Relaxed crystal structures

C6O10N10F2 (P21/c), relaxed in r2SCAN+rVV10:
{"group": "P2_1/c", "cell": {"a": 7.104, "b": 7.616, "c": 14.172, "beta": 118.42}, "sites": [["C", "4e", 0.199, 0.138, 0.0081], ["C", "4e", 0.2331, 0.2422, 0.6909], ["C", "4e", 0.2761, 0.2463, 0.5982], ["O", "4e", 0.0645, 0.7097, 0.7813], ["O", "4e", 0.0717, 0.5761, 0.919], ["O", "4e", 0.3355, 0.539, 0.2691], ["O", "4e", 0.4336, 0.1915, 0.5065], ["O", "4e", 0.4394, 0.6762, 0.6585], ["N", "4e", 0.0072, 0.1691, 0.6599], ["N", "4e", 0.0491, 0.0045, 0.973], ["N", "4e", 0.3004, 0.1747, 0.9537], ["N", "4e", 0.3933, 0.1119, 0.7767], ["N", "4e", 0.419, 0.143, 0.5955], ["F", "4e", 0.2565, 0.1048, 0.2386]]}

TlLa(CO3)2 (C2/c), relaxed in r2SCAN+rVV10:
{"group": "C2/c", "cell": {"a": 9.042, "b": 9.746, "c": 7.16, "beta": 112.27}, "sites": [["Tl", "4e", 0, 0.1189, 0.25], ["La", "4e", 0, 0.6101, 0.25], ["C", "8f", 0.2334, 0.3873, 0.2694], ["O", "8f", 0.0936, 0.3858, 0.1223], ["O", "8f", 0.1684, 0.2104, 0.7075], ["O", "8f", 0.2341, 0.0101, 0.6091]]}

K4Pt2C4H (Cm), relaxed in r2SCAN+rVV10:
{"group": "Cm", "cell": {"a": 8.77, "b": 5.179, "c": 10.404, "beta": 95.05}, "sites": [["K", "2a", 0, 0, 0], ["K", "2a", 0.0094, 0, 0.4906], ["K", "2a", 0.322, 0, 0.7961], ["K", "2a", 0.3443, 0, 0.2846], ["Pt", "2a", 0.6549, 0, 0.6303], ["Pt", "2a", 0.6737, 0, 0.132], ["C", "2a", 0.6608, 0, 0.8208], ["C", "2a", 0.6628, 0, 0.9426], ["C", "2a", 0.6778, 0, 0.4423], ["C", "2a", 0.6802, 0, 0.3211], ["H", "2a", 0.4702, 0, 0.5931]]}

Y2CI2 (P-3m1), relaxed in r2SCAN+rVV10:
{"group": "P-3m1", "cell": {"a": 3.858, "c": 10.469}, "sites": [["Y", "2d", "1/3", "2/3", 0.1251], ["C", "1a", 0, 0, 0], ["I", "2d", "1/3", "2/3", 0.6692]]}

B2CS (R3m), relaxed in r2SCAN+rVV10:
{"group": "R3m", "cell": {"a": 2.856, "c": 18.737}, "sites": [["B", "3a", 0, 0, 0], ["C", "3a", 0, 0, 0.6748], ["B", "3a", 0, 0, 0.7621], ["S", "3a", 0, 0, 0.4775]]}
